Relaxed structures from a DFT study of a neutral P atom on Si's site in clean Si(001)-2×1, with its top two layers of Ge

They can include metastable forms and reference structures, such as a clean host or a free molecule. Learned potentials proposed many of the starting structures, and made any amorphous part.

A slab (Ge32H32PSi191, net moment 1 μB), relaxed in r2SCAN+rVV10 with the first 64 atoms held:
256
Lattice="15.3748 0 0 0 15.3748 0 0 0 32.5" pbc="T T F"
H 1.133 1.922 6
H 2.711 1.922 6
H 4.977 1.922 6
H 6.554 1.922 6
H 8.82 1.922 6
H 10.398 1.922 6
H 12.664 1.922 6
H 14.242 1.922 6
H 1.133 5.766 6
H 2.711 5.766 6
H 4.977 5.766 6
H 6.554 5.766 6
H 8.82 5.766 6
H 10.398 5.766 6
H 12.664 5.766 6
H 14.242 5.766 6
H 1.133 9.609 6
H 2.711 9.609 6
H 4.977 9.609 6
H 6.554 9.609 6
H 8.82 9.609 6
H 10.398 9.609 6
H 12.664 9.609 6
H 14.242 9.609 6
H 1.133 13.453 6
H 2.711 13.453 6
H 4.977 13.453 6
H 6.554 13.453 6
H 8.82 13.453 6
H 10.398 13.453 6
H 12.664 13.453 6
H 14.242 13.453 6
Si 0 1.922 6.968
Si 3.844 1.922 6.968
Si 7.687 1.922 6.968
Si 11.531 1.922 6.968
Si 0 5.766 6.968
Si 3.844 5.766 6.968
Si 7.687 5.766 6.968
Si 11.531 5.766 6.968
Si 0 9.609 6.968
Si 3.844 9.609 6.968
Si 7.687 9.609 6.968
Si 11.531 9.609 6.968
Si 0 13.453 6.968
Si 3.844 13.453 6.968
Si 7.687 13.453 6.968
Si 11.531 13.453 6.968
Si 0 0 8.327
Si 3.844 0 8.327
Si 7.687 0 8.327
Si 11.531 0 8.327
Si 0 3.844 8.327
Si 3.844 3.844 8.327
Si 7.687 3.844 8.327
Si 11.531 3.844 8.327
Si 0 7.687 8.327
Si 3.844 7.687 8.327
Si 7.687 7.687 8.327
Si 11.531 7.687 8.327
Si 0 11.531 8.327
Si 3.844 11.531 8.327
Si 7.687 11.531 8.327
Si 11.531 11.531 8.327
Si 1.922 -0.001 9.682
Si 5.765 0 9.686
Si 9.609 0 9.682
Si 13.453 0 9.686
Si 1.922 3.843 9.682
Si 5.766 3.843 9.687
Si 9.609 3.843 9.682
Si 13.453 3.843 9.686
Si 1.922 7.688 9.682
Si 5.766 7.688 9.686
Si 9.609 7.688 9.682
Si 13.453 7.688 9.687
Si 1.922 11.532 9.682
Si 5.766 11.531 9.686
Si 9.609 11.531 9.682
Si 13.453 11.531 9.686
Si 1.921 1.921 11.038
Si 5.765 1.921 11.047
Si 9.609 1.921 11.038
Si 13.453 1.921 11.047
Si 1.922 5.766 11.038
Si 5.766 5.766 11.046
Si 9.61 5.766 11.037
Si 13.454 5.765 11.046
Si 1.921 9.611 11.039
Si 5.766 9.61 11.047
Si 9.61 9.61 11.038
Si 13.453 9.61 11.047
Si 1.922 13.453 11.041
Si 5.766 13.453 11.047
Si 9.609 13.453 11.039
Si 13.453 13.453 11.047
Si 0.005 1.919 12.402
Si 3.838 1.921 12.401
Si 7.693 1.92 12.401
Si 11.526 1.921 12.401
Si 0.005 5.765 12.401
Si 3.839 5.766 12.4
Si 7.693 5.765 12.4
Si 11.527 5.766 12.4
Si 0.004 9.611 12.403
Si 3.839 9.611 12.401
Si 7.693 9.61 12.401
Si 11.526 9.611 12.401
Si 0.003 13.453 12.403
Si 3.84 13.452 12.403
Si 7.692 13.452 12.401
Si 11.527 13.453 12.402
Si 0.006 -0.001 13.764
Si 3.838 0 13.761
Si 7.697 -0.001 13.761
Si 11.526 0 13.761
Si 0.007 3.842 13.759
Si 3.833 3.844 13.758
Si 7.693 3.843 13.758
Si 11.522 3.844 13.759
Si 0.012 7.687 13.76
Si 3.838 7.688 13.758
Si 7.699 7.687 13.759
Si 11.527 7.688 13.758
Si 0.003 11.533 13.764
Si 3.836 11.531 13.763
Si 7.693 11.531 13.761
Si 11.521 11.533 13.762
Si 5.768 -0.001 15.104
Si 13.451 0.001 15.11
Si 1.919 3.842 15.135
Si 5.762 3.843 15.099
Si 9.606 3.843 15.133
Si 13.451 3.843 15.1
Si 1.926 7.687 15.136
Si 5.768 7.689 15.099
Si 9.614 7.689 15.133
Si 13.457 7.69 15.101
Si 1.92 11.532 15.136
Si 5.766 11.53 15.107
Si 9.607 11.534 15.137
Si 13.447 11.535 15.109
Si 1.923 15.37 15.135
Si 9.613 15.372 15.136
Si 5.762 5.766 16.448
Si 13.459 5.766 16.449
Si 1.92 1.917 16.498
Si 5.764 1.923 16.454
Si 9.608 1.921 16.499
Si 13.45 1.926 16.459
Si 1.924 5.764 16.501
Si 9.612 5.766 16.496
Si 1.925 9.61 16.5
Si 5.771 9.605 16.458
Si 9.613 9.61 16.5
Si 13.456 9.61 16.456
Si 1.92 13.451 16.505
Si 5.765 13.454 16.458
Si 9.609 13.454 16.507
Si 13.445 13.456 16.467
Si 3.865 1.914 17.833
Si 7.664 1.917 17.835
Si 11.548 1.927 17.842
Si 15.351 1.919 17.836
Si 3.87 5.758 17.837
Si 7.662 5.771 17.825
Si 11.561 5.766 17.827
Si 15.353 5.77 17.837
Si 3.87 9.608 17.836
Si 7.672 9.608 17.841
Si 11.557 9.619 17.837
Si 15.355 9.611 17.837
Si 3.868 13.444 17.84
Si 7.662 13.456 17.841
Si 15.348 13.452 17.841
Si 11.546 13.454 17.856
Si 7.631 0.003 19.204
Si 11.542 0.013 19.208
Si 15.321 0 19.2
Si 3.889 3.831 19.193
Si 7.651 3.849 19.18
Si 15.352 3.844 19.188
Si 11.587 3.854 19.202
Si 3.871 7.683 19.189
Si 7.639 7.68 19.2
Si 11.578 7.687 19.181
Si 15.332 7.692 19.198
Si 3.898 11.524 19.203
Si 7.666 11.533 19.194
Si 11.577 11.529 19.215
Si 15.348 11.53 19.199
Si 3.867 15.368 19.194
Si 9.579 0.037 20.496
Si 1.933 3.844 20.478
Si 9.61 3.876 20.466
Si 1.917 7.686 20.48
Si 9.618 7.7 20.46
Si 1.935 11.527 20.479
Si 9.614 11.514 20.491
Si 1.908 15.371 20.478
Si 13.43 -0.001 20.633
Si 5.781 3.827 20.619
Si 13.479 3.843 20.631
Si 5.746 7.689 20.627
Si 13.445 7.701 20.63
Si 5.791 11.519 20.632
Si 13.473 11.524 20.643
Si 5.741 15.361 20.638
P 9.644 5.793 21.719
Si 1.92 1.92 21.807
Si 1.932 5.764 21.816
Si 1.928 9.607 21.815
Si 1.924 13.45 21.813
Si 9.607 13.462 21.807
Si 9.601 1.973 21.86
Si 9.632 9.595 21.855
Si 5.764 1.91 22.014
Si 13.46 1.92 22.011
Si 5.793 5.751 21.974
Si 13.439 5.771 21.99
Si 5.79 9.602 22.02
Si 13.436 9.609 22.036
Si 5.775 13.436 22.017
Si 13.452 13.454 22.012
Ge 3.783 2.052 23.349
Ge 11.429 5.737 23.31
Ge 7.827 5.853 23.262
Ge 3.802 9.742 23.347
Ge 11.474 13.315 23.348
Ge 7.704 1.717 23.418
Ge 0.059 1.781 23.357
Ge 11.494 2.053 23.368
Ge 3.821 5.63 23.351
Ge 0.044 5.899 23.352
Ge 7.751 9.377 23.382
Ge 0.057 9.463 23.352
Ge 11.462 9.686 23.385
Ge 3.794 13.309 23.353
Ge 7.76 13.504 23.352
Ge 0.057 13.579 23.353
Ge 8.723 3.757 24.133
Ge 0.97 3.844 24.185
Ge 2.892 7.684 24.188
Ge 8.69 11.444 24.193
Ge 0.975 11.52 24.189
Ge 2.873 15.366 24.189
Ge 10.561 15.37 24.19
Ge 10.726 7.694 24.573
Ge 3.34 3.843 25.035
Ge 11.055 3.908 24.967
Ge 8.214 7.569 25.035
Ge 0.522 7.681 25.041
Ge 3.341 11.523 25.04
Ge 11.047 11.519 25.027
Ge 0.509 15.366 25.042
Ge 8.203 15.287 25.051

A slab (Ge32H32PSi191, net moment 1 μB), relaxed in r2SCAN+rVV10 with the first 64 atoms held:
256
Lattice="15.3748 0 0 0 15.3748 0 0 0 32.5" pbc="T T F"
H 1.133 1.922 6
H 2.711 1.922 6
H 4.977 1.922 6
H 6.554 1.922 6
H 8.82 1.922 6
H 10.398 1.922 6
H 12.664 1.922 6
H 14.242 1.922 6
H 1.133 5.766 6
H 2.711 5.766 6
H 4.977 5.766 6
H 6.554 5.766 6
H 8.82 5.766 6
H 10.398 5.766 6
H 12.664 5.766 6
H 14.242 5.766 6
H 1.133 9.609 6
H 2.711 9.609 6
H 4.977 9.609 6
H 6.554 9.609 6
H 8.82 9.609 6
H 10.398 9.609 6
H 12.664 9.609 6
H 14.242 9.609 6
H 1.133 13.453 6
H 2.711 13.453 6
H 4.977 13.453 6
H 6.554 13.453 6
H 8.82 13.453 6
H 10.398 13.453 6
H 12.664 13.453 6
H 14.242 13.453 6
Si 0 1.922 6.968
Si 3.844 1.922 6.968
Si 7.687 1.922 6.968
Si 11.531 1.922 6.968
Si 0 5.766 6.968
Si 3.844 5.766 6.968
Si 7.687 5.766 6.968
Si 11.531 5.766 6.968
Si 0 9.609 6.968
Si 3.844 9.609 6.968
Si 7.687 9.609 6.968
Si 11.531 9.609 6.968
Si 0 13.453 6.968
Si 3.844 13.453 6.968
Si 7.687 13.453 6.968
Si 11.531 13.453 6.968
Si 0 0 8.327
Si 3.844 0 8.327
Si 7.687 0 8.327
Si 11.531 0 8.327
Si 0 3.844 8.327
Si 3.844 3.844 8.327
Si 7.687 3.844 8.327
Si 11.531 3.844 8.327
Si 0 7.687 8.327
Si 3.844 7.687 8.327
Si 7.687 7.687 8.327
Si 11.531 7.687 8.327
Si 0 11.531 8.327
Si 3.844 11.531 8.327
Si 7.687 11.531 8.327
Si 11.531 11.531 8.327
Si 1.922 0 9.682
Si 5.766 0 9.687
Si 9.61 0 9.682
Si 13.453 0 9.69
Si 1.922 3.844 9.681
Si 5.765 3.843 9.686
Si 9.609 3.844 9.681
Si 13.453 3.844 9.687
Si 1.922 7.687 9.681
Si 5.766 7.687 9.686
Si 9.609 7.687 9.681
Si 13.453 7.687 9.687
Si 1.922 11.531 9.681
Si 5.765 11.531 9.686
Si 9.609 11.531 9.681
Si 13.453 11.531 9.687
Si 1.921 1.922 11.037
Si 5.766 1.922 11.047
Si 9.61 1.922 11.038
Si 13.453 1.924 11.05
Si 1.921 5.766 11.037
Si 5.766 5.765 11.046
Si 9.61 5.766 11.037
Si 13.453 5.766 11.048
Si 1.921 9.609 11.037
Si 5.766 9.609 11.046
Si 9.61 9.609 11.037
Si 13.453 9.609 11.048
Si 1.921 13.453 11.037
Si 5.766 13.453 11.047
Si 9.61 13.453 11.038
Si 13.453 13.451 11.05
Si 0.007 1.924 12.404
Si 3.837 1.921 12.4
Si 7.694 1.921 12.4
Si 11.524 1.924 12.404
Si 0.006 5.765 12.402
Si 3.838 5.765 12.399
Si 7.693 5.764 12.399
Si 11.526 5.766 12.402
Si 0.005 9.609 12.402
Si 3.838 9.61 12.399
Si 7.693 9.61 12.399
Si 11.526 9.609 12.402
Si 0.007 13.45 12.404
Si 3.837 13.454 12.4
Si 7.694 13.453 12.4
Si 11.524 13.451 12.404
Si 0.006 0 13.758
Si 3.833 0 13.759
Si 7.695 0 13.758
Si 11.523 0 13.76
Si 0.012 3.847 13.765
Si 3.835 3.844 13.758
Si 7.7 3.843 13.759
Si 11.523 3.847 13.764
Si 0.005 7.687 13.76
Si 3.832 7.688 13.757
Si 7.695 7.687 13.756
Si 11.522 7.688 13.761
Si 0.012 11.528 13.765
Si 3.835 11.532 13.758
Si 7.7 11.531 13.759
Si 11.523 11.528 13.764
Si 1.918 0 15.134
Si 5.764 0 15.098
Si 9.608 0 15.134
Si 13.452 0 15.102
Si 1.929 3.846 15.143
Si 5.767 3.837 15.095
Si 9.608 3.847 15.143
Si 13.454 3.843 15.104
Si 1.919 7.687 15.136
Si 5.763 7.687 15.095
Si 9.605 7.687 15.136
Si 13.451 7.687 15.103
Si 1.929 11.529 15.143
Si 5.767 11.538 15.096
Si 9.608 11.528 15.143
Si 13.455 11.532 15.104
Si 5.765 5.763 16.44
Si 5.765 9.612 16.441
Si 1.919 1.92 16.502
Si 5.767 1.919 16.452
Si 9.614 1.92 16.502
Si 13.455 1.92 16.455
Si 1.92 5.773 16.51
Si 9.608 5.774 16.511
Si 13.452 5.765 16.454
Si 1.92 9.602 16.51
Si 9.608 9.6 16.511
Si 13.452 9.609 16.454
Si 1.919 13.455 16.503
Si 5.767 13.456 16.451
Si 9.614 13.454 16.502
Si 13.455 13.455 16.455
Si 3.868 1.914 17.831
Si 7.666 1.918 17.83
Si 11.56 1.916 17.839
Si 15.349 1.921 17.84
Si 3.882 5.756 17.837
Si 7.645 5.752 17.839
Si 11.557 5.766 17.841
Si 15.346 5.76 17.84
Si 3.882 9.619 17.837
Si 7.646 9.622 17.839
Si 11.557 9.608 17.841
Si 15.346 9.615 17.84
Si 3.868 13.462 17.831
Si 7.666 13.456 17.831
Si 11.56 13.459 17.839
Si 15.349 13.453 17.841
Si 3.892 0 19.202
Si 7.671 0 19.189
Si 11.587 0 19.21
Si 15.35 0 19.199
Si 3.862 3.834 19.187
Si 7.648 3.833 19.199
Si 11.562 3.839 19.19
Si 15.324 3.84 19.206
Si 3.888 7.687 19.194
Si 7.649 7.687 19.185
Si 11.569 7.687 19.2
Si 15.346 7.687 19.184
Si 3.862 11.542 19.187
Si 7.649 11.541 19.199
Si 11.563 11.535 19.19
Si 15.325 11.535 19.206
Si 1.933 0.001 20.485
Si 9.624 0 20.485
Si 1.912 3.84 20.483
Si 9.609 3.837 20.479
Si 1.925 7.688 20.489
Si 9.603 7.687 20.493
Si 1.913 11.537 20.483
Si 9.61 11.536 20.479
Si 5.793 0 20.619
Si 13.479 0 20.647
Si 5.745 3.848 20.607
Si 13.431 3.841 20.637
P 5.776 7.687 20.601
Si 13.469 7.687 20.64
Si 5.745 11.527 20.607
Si 13.432 11.533 20.638
Si 1.929 1.921 21.818
Si 9.619 1.921 21.816
Si 1.906 5.764 21.807
Si 9.611 5.76 21.804
Si 1.908 9.613 21.804
Si 9.612 9.615 21.803
Si 1.93 13.456 21.819
Si 9.619 13.453 21.816
Si 5.774 1.925 22.006
Si 13.458 1.925 22.025
Si 5.757 5.781 21.985
Si 13.446 5.763 22.016
Si 5.758 9.595 21.985
Si 13.447 9.611 22.015
Si 5.773 13.449 22.006
Si 13.459 13.45 22.025
Ge 3.803 1.777 23.343
Ge 7.748 2.055 23.34
Ge 7.741 5.653 23.314
Ge 3.776 5.932 23.317
Ge 11.462 5.898 23.347
Ge 3.776 9.447 23.317
Ge 11.463 9.478 23.347
Ge 0.054 9.743 23.349
Ge 7.741 9.722 23.315
Ge 7.749 13.32 23.338
Ge 3.803 13.6 23.344
Ge 11.477 1.788 23.362
Ge 0.069 2.06 23.357
Ge 0.052 5.626 23.35
Ge 0.069 13.309 23.358
Ge 11.477 13.588 23.361
Ge 8.659 0 24.189
Ge 2.916 3.848 24.159
Ge 10.544 3.844 24.189
Ge 0.961 7.684 24.186
Ge 8.648 7.687 24.201
Ge 2.917 11.53 24.163
Ge 10.545 11.533 24.188
Ge 0.978 15.372 24.187
Ge 3.34 0.002 25.037
Ge 11.015 0.001 25.042
Ge 0.561 3.851 25.032
Ge 8.165 3.855 25.011
Ge 3.329 7.689 25.033
Ge 11.008 7.689 25.036
Ge 0.561 11.517 25.031
Ge 8.166 11.52 25.011

A slab (Ge32H32PSi191, net moment 1 μB), relaxed in r2SCAN+rVV10 with the first 64 atoms held:
256
Lattice="15.3748 0 0 0 15.3748 0 0 0 32.5" pbc="T T F"
H 1.133 1.922 6
H 2.711 1.922 6
H 4.977 1.922 6
H 6.554 1.922 6
H 8.82 1.922 6
H 10.398 1.922 6
H 12.664 1.922 6
H 14.242 1.922 6
H 1.133 5.766 6
H 2.711 5.766 6
H 4.977 5.766 6
H 6.554 5.766 6
H 8.82 5.766 6
H 10.398 5.766 6
H 12.664 5.766 6
H 14.242 5.766 6
H 1.133 9.609 6
H 2.711 9.609 6
H 4.977 9.609 6
H 6.554 9.609 6
H 8.82 9.609 6
H 10.398 9.609 6
H 12.664 9.609 6
H 14.242 9.609 6
H 1.133 13.453 6
H 2.711 13.453 6
H 4.977 13.453 6
H 6.554 13.453 6
H 8.82 13.453 6
H 10.398 13.453 6
H 12.664 13.453 6
H 14.242 13.453 6
Si 0 1.922 6.968
Si 3.844 1.922 6.968
Si 7.687 1.922 6.968
Si 11.531 1.922 6.968
Si 0 5.766 6.968
Si 3.844 5.766 6.968
Si 7.687 5.766 6.968
Si 11.531 5.766 6.968
Si 0 9.609 6.968
Si 3.844 9.609 6.968
Si 7.687 9.609 6.968
Si 11.531 9.609 6.968
Si 0 13.453 6.968
Si 3.844 13.453 6.968
Si 7.687 13.453 6.968
Si 11.531 13.453 6.968
Si 0 0 8.327
Si 3.844 0 8.327
Si 7.687 0 8.327
Si 11.531 0 8.327
Si 0 3.844 8.327
Si 3.844 3.844 8.327
Si 7.687 3.844 8.327
Si 11.531 3.844 8.327
Si 0 7.687 8.327
Si 3.844 7.687 8.327
Si 7.687 7.687 8.327
Si 11.531 7.687 8.327
Si 0 11.531 8.327
Si 3.844 11.531 8.327
Si 7.687 11.531 8.327
Si 11.531 11.531 8.327
Si 1.921 0 9.682
Si 5.765 0 9.687
Si 9.61 0 9.682
Si 13.453 0 9.69
Si 1.922 3.844 9.681
Si 5.766 3.843 9.686
Si 9.609 3.844 9.681
Si 13.453 3.844 9.687
Si 1.922 7.687 9.681
Si 5.765 7.687 9.686
Si 9.609 7.687 9.681
Si 13.453 7.687 9.687
Si 1.922 11.531 9.681
Si 5.766 11.531 9.686
Si 9.609 11.531 9.681
Si 13.453 11.531 9.687
Si 1.921 1.922 11.038
Si 5.765 1.922 11.047
Si 9.61 1.922 11.037
Si 1.921 5.766 11.037
Si 5.766 5.765 11.046
Si 9.61 5.765 11.037
Si 13.453 5.766 11.048
Si 1.921 9.609 11.037
Si 5.766 9.609 11.046
Si 9.61 9.609 11.037
Si 13.453 9.609 11.048
Si 1.921 13.453 11.038
Si 5.765 13.453 11.047
Si 9.61 13.453 11.038
Si 13.453 13.451 11.05
Si 13.453 1.924 11.05
Si 0.007 1.924 12.404
Si 3.837 1.922 12.4
Si 7.694 1.921 12.4
Si 11.524 1.924 12.404
Si 0.005 5.765 12.402
Si 3.838 5.765 12.399
Si 7.693 5.765 12.399
Si 11.526 5.765 12.402
Si 0.006 9.609 12.402
Si 3.838 9.61 12.399
Si 7.693 9.61 12.399
Si 11.525 9.61 12.402
Si 0.007 13.451 12.404
Si 3.837 13.453 12.4
Si 7.694 13.453 12.4
Si 11.525 13.451 12.404
Si 0.008 0 13.76
Si 3.836 0 13.758
Si 7.699 0 13.759
Si 11.525 0 13.758
Si 0.008 3.847 13.764
Si 3.832 3.844 13.759
Si 7.696 3.843 13.758
Si 11.519 3.847 13.765
Si 0.009 7.687 13.761
Si 3.836 7.688 13.756
Si 7.7 7.687 13.757
Si 11.526 7.688 13.76
Si 0.008 11.527 13.764
Si 3.832 11.532 13.759
Si 7.696 11.531 13.758
Si 11.519 11.528 13.765
Si 1.923 0 15.134
Si 5.767 0 15.097
Si 9.613 0 15.134
Si 13.454 0 15.102
Si 1.923 3.847 15.143
Si 5.764 3.837 15.096
Si 9.602 3.846 15.143
Si 13.451 3.843 15.104
Si 1.926 7.687 15.136
Si 5.768 7.687 15.095
Si 9.612 7.687 15.136
Si 13.455 7.688 15.103
Si 1.923 11.528 15.143
Si 5.764 11.537 15.095
Si 9.602 11.529 15.143
Si 13.451 11.532 15.104
Si 5.766 5.763 16.441
Si 5.767 9.612 16.441
Si 1.917 1.92 16.502
Si 5.764 1.919 16.452
Si 9.612 1.92 16.503
Si 13.451 1.92 16.455
Si 1.923 5.774 16.511
Si 9.611 5.773 16.51
Si 13.454 5.766 16.454
Si 1.923 9.601 16.511
Si 9.611 9.601 16.51
Si 13.454 9.609 16.454
Si 1.917 13.455 16.502
Si 5.764 13.456 16.451
Si 9.612 13.455 16.502
Si 13.451 13.455 16.455
Si 3.865 1.919 17.831
Si 7.663 1.913 17.831
Si 11.556 1.921 17.841
Si 15.346 1.915 17.839
Si 3.885 5.752 17.838
Si 7.649 5.755 17.837
Si 11.559 5.759 17.84
Si 15.349 5.766 17.841
Si 3.885 9.623 17.839
Si 7.649 9.619 17.837
Si 11.56 9.615 17.841
Si 15.349 9.608 17.841
Si 3.865 13.457 17.83
Si 7.663 13.461 17.831
Si 11.556 13.453 17.84
Si 15.346 13.459 17.839
Si 3.86 0 19.189
Si 7.639 0 19.202
Si 11.556 0 19.199
Si 15.319 0 19.21
Si 3.882 3.834 19.199
Si 7.669 3.833 19.187
Si 11.581 3.84 19.206
Si 15.343 3.84 19.19
Si 3.882 7.688 19.185
Si 7.643 7.687 19.194
Si 11.56 7.687 19.184
Si 15.337 7.687 19.2
Si 3.882 11.541 19.199
Si 7.669 11.541 19.187
Si 11.582 11.535 19.205
Si 15.344 11.535 19.19
Si 1.908 0 20.486
Si 9.598 0 20.485
Si 1.921 3.839 20.479
Si 9.619 3.839 20.483
Si 1.928 7.688 20.493
Si 9.606 7.687 20.489
Si 1.922 11.538 20.479
Si 9.619 11.536 20.482
Si 5.738 0 20.619
Si 13.427 0 20.646
Si 5.786 3.848 20.607
Si 13.474 3.842 20.638
P 5.755 7.687 20.601
Si 13.436 7.687 20.64
Si 5.785 11.527 20.607
Si 13.474 11.533 20.638
Si 1.912 1.923 21.816
Si 9.601 1.92 21.819
Si 1.919 5.76 21.804
Si 9.623 5.762 21.806
Si 1.92 9.616 21.804
Si 9.623 9.612 21.805
Si 1.913 13.454 21.816
Si 9.601 13.454 21.818
Si 5.757 1.925 22.006
Si 13.447 1.925 22.025
Si 5.773 5.78 21.986
Si 13.458 5.763 22.016
Si 5.773 9.594 21.985
Si 13.458 9.612 22.015
Si 5.757 13.449 22.006
Si 13.447 13.45 22.025
Ge 7.727 1.775 23.343
Ge 3.782 2.054 23.339
Ge 3.79 5.651 23.316
Ge 0.068 5.896 23.348
Ge 7.754 5.928 23.318
Ge 7.755 9.443 23.317
Ge 0.068 9.476 23.347
Ge 3.789 9.721 23.314
Ge 11.477 9.746 23.349
Ge 3.783 13.319 23.342
Ge 7.728 13.597 23.343
Ge 0.054 1.786 23.36
Ge 11.462 2.064 23.357
Ge 11.477 5.63 23.351
Ge 11.462 13.313 23.357
Ge 0.054 13.586 23.362
Ge 2.872 -0.001 24.189
Ge 10.552 0.001 24.185
Ge 0.985 3.841 24.191
Ge 8.613 3.845 24.164
Ge 2.882 7.686 24.198
Ge 10.568 7.688 24.186
Ge 0.985 11.53 24.189
Ge 8.615 11.527 24.161
Ge 0.516 -0.001 25.041
Ge 8.189 -0.001 25.037
Ge 3.366 3.854 25.012
Ge 10.969 3.856 25.032
Ge 0.522 7.686 25.035
Ge 8.201 7.686 25.033
Ge 3.365 11.518 25.012
Ge 10.97 11.521 25.031
